Relaxed structures from a DFT study of HfCl4 adsorbed on bare Ge(111), with adatoms and rest atoms (2×2)

They can include metastable forms and reference structures, such as a clean host or a free molecule. Learned potentials proposed many of the starting structures, and made any amorphous part.

A slab (Cl4Ge75H12Hf), relaxed in r2SCAN+rVV10 with the first 36 atoms held:
92
Lattice="13.8561 0 0 -6.928 11.9997 0 0 0 31" pbc="T T F"
H 0.021 0.011 5.003
H 6.934 0.01 5
H 3.463 1.998 5.003
H 10.391 2.024 5.003
H 0.006 4.01 5
H 6.949 4.011 5.003
H 3.463 6.024 5.003
H 10.391 5.998 5.003
H 0.021 8.011 5.003
H 6.934 8.01 5
H -3.465 10.024 5.003
H 3.463 9.998 5.003
Ge 0 0 6.544
Ge 6.928 0 6.544
Ge 3.464 2 6.544
Ge 10.392 2 6.544
Ge 0 4 6.544
Ge 6.928 4 6.544
Ge -3.464 6 6.544
Ge 3.464 6 6.544
Ge 0 8 6.544
Ge 6.928 8 6.544
Ge -3.464 10 6.544
Ge 3.464 10 6.544
Ge 4.619 0 7.36
Ge 11.547 0 7.36
Ge 1.155 2 7.36
Ge 8.083 2 7.36
Ge -2.309 4 7.36
Ge 4.619 4 7.36
Ge 1.155 6 7.36
Ge 8.083 6 7.36
Ge -2.309 8 7.36
Ge 4.619 8 7.36
Ge -5.773 10 7.36
Ge 1.155 10 7.36
Ge 4.702 0.007 9.796
Ge 11.546 0 9.834
Ge 8.044 1.936 9.796
Ge 1.123 2.07 9.794
Ge -2.239 4.006 9.787
Ge 4.62 4.005 9.847
Ge 1.121 5.939 9.794
Ge 8.045 6.072 9.796
Ge -2.31 8.011 9.833
Ge 4.702 8.004 9.796
Ge 8.047 9.932 9.796
Ge 1.12 10.077 9.796
Ge 9.232 4.002 10.249
Ge 2.312 8.006 10.239
Ge -4.617 11.998 10.24
Ge 9.257 0.008 10.737
Ge 5.767 2.02 10.741
Ge 12.694 1.99 10.697
Ge 2.321 4.004 10.741
Ge -1.163 6.02 10.698
Ge 5.768 5.989 10.741
Ge -4.599 7.999 10.736
Ge -1.158 9.991 10.73
Ge 5.769 10.018 10.73
Ge 2.361 0.008 12.62
Ge 9.25 4.019 12.625
Ge 2.361 8.033 12.62
Ge 9.082 0.013 13.24
Ge 5.877 1.868 13.248
Ge -1.101 2.074 13.182
Ge -1.096 5.945 13.182
Ge 5.872 6.151 13.248
Ge 9.082 8.014 13.239
Ge 5.871 9.858 13.231
Ge -1.062 10.162 13.232
Ge 2.22 4.013 13.258
Ge 0.136 8.032 13.744
Ge -6.792 11.987 13.745
Ge 3.435 1.898 13.819
Ge 10.339 2.103 13.788
Ge 7.057 4.01 13.778
Ge 10.343 5.922 13.792
Ge 3.43 6.127 13.813
Ge 3.436 9.934 13.794
Ge -3.497 10.09 13.788
Ge -0.037 4.008 14.242
Ge 6.94 0.004 14.499
Ge 6.94 8.011 14.497
Ge 9.299 4.01 15.245
Ge 2.294 8.032 15.219
Ge -4.633 11.984 15.219
Cl -0.781 1.639 16.661
Cl -0.787 6.365 16.657
Hf -0.655 4.002 17.026
Cl 11.084 4.001 18.07
Cl 1.207 4.006 18.394

A slab (Cl4Ge75H12Hf), relaxed in r2SCAN+rVV10 with the first 36 atoms held:
92
Lattice="13.8561 0 0 -6.928 11.9997 0 0 0 31" pbc="T T F"
H 0.021 0.011 5.003
H 6.934 0.01 5
H 3.463 1.998 5.003
H 10.391 2.024 5.003
H 0.006 4.01 5
H 6.949 4.011 5.003
H 3.463 6.024 5.003
H 10.391 5.998 5.003
H 0.021 8.011 5.003
H 6.934 8.01 5
H -3.465 10.024 5.003
H 3.463 9.998 5.003
Ge 0 0 6.544
Ge 6.928 0 6.544
Ge 3.464 2 6.544
Ge 10.392 2 6.544
Ge 0 4 6.544
Ge 6.928 4 6.544
Ge -3.464 6 6.544
Ge 3.464 6 6.544
Ge 0 8 6.544
Ge 6.928 8 6.544
Ge -3.464 10 6.544
Ge 3.464 10 6.544
Ge 4.619 0 7.36
Ge 11.547 0 7.36
Ge 1.155 2 7.36
Ge 8.083 2 7.36
Ge -2.309 4 7.36
Ge 4.619 4 7.36
Ge 1.155 6 7.36
Ge 8.083 6 7.36
Ge -2.309 8 7.36
Ge 4.619 8 7.36
Ge -5.773 10 7.36
Ge 1.155 10 7.36
Ge 4.702 0.006 9.796
Ge 11.549 0.007 9.838
Ge 8.045 1.936 9.795
Ge 1.12 2.073 9.794
Ge -2.225 4.005 9.794
Ge 4.623 4.006 9.839
Ge 1.119 5.935 9.794
Ge 8.047 6.072 9.796
Ge -2.307 8.005 9.838
Ge 4.702 8.005 9.796
Ge 8.045 9.935 9.794
Ge 1.118 10.072 9.794
Ge 2.312 0.002 10.235
Ge 9.243 4.002 10.237
Ge 2.312 8.001 10.235
Ge 9.256 0.004 10.73
Ge 5.768 2.02 10.735
Ge 12.697 1.99 10.728
Ge 2.329 4.004 10.73
Ge -1.16 6.02 10.728
Ge 5.769 5.989 10.734
Ge -4.6 8.004 10.73
Ge -1.161 9.988 10.728
Ge 5.766 10.021 10.728
Ge 2.318 0.017 12.618
Ge 9.234 4.022 12.62
Ge 2.318 8.028 12.618
Ge 9.069 0.009 13.232
Ge 5.865 1.869 13.237
Ge -1.065 2.151 13.23
Ge 2.149 4.014 13.229
Ge -1.061 5.869 13.229
Ge 5.861 6.152 13.237
Ge 9.069 8.02 13.232
Ge 5.862 9.87 13.227
Ge -1.071 10.151 13.228
Ge 0.11 0.009 13.768
Ge 3.42 1.924 13.764
Ge 10.344 2.094 13.754
Ge 7.038 4.01 13.794
Ge 10.348 5.934 13.76
Ge 3.415 6.103 13.758
Ge 0.109 8.011 13.768
Ge 3.418 9.926 13.777
Ge -3.514 10.101 13.771
Ge 6.926 0.001 14.486
Ge 0.005 4.008 14.483
Ge 6.926 8.015 14.486
Ge 2.314 0.015 15.201
Ge 9.276 4.008 15.199
Ge 2.314 8.002 15.201
Cl 4.482 4.014 16.587
Cl 7.559 2.095 17.798
Cl 7.569 5.917 17.801
Hf 6.295 4.009 18.02
Cl 5.448 4.011 20.155
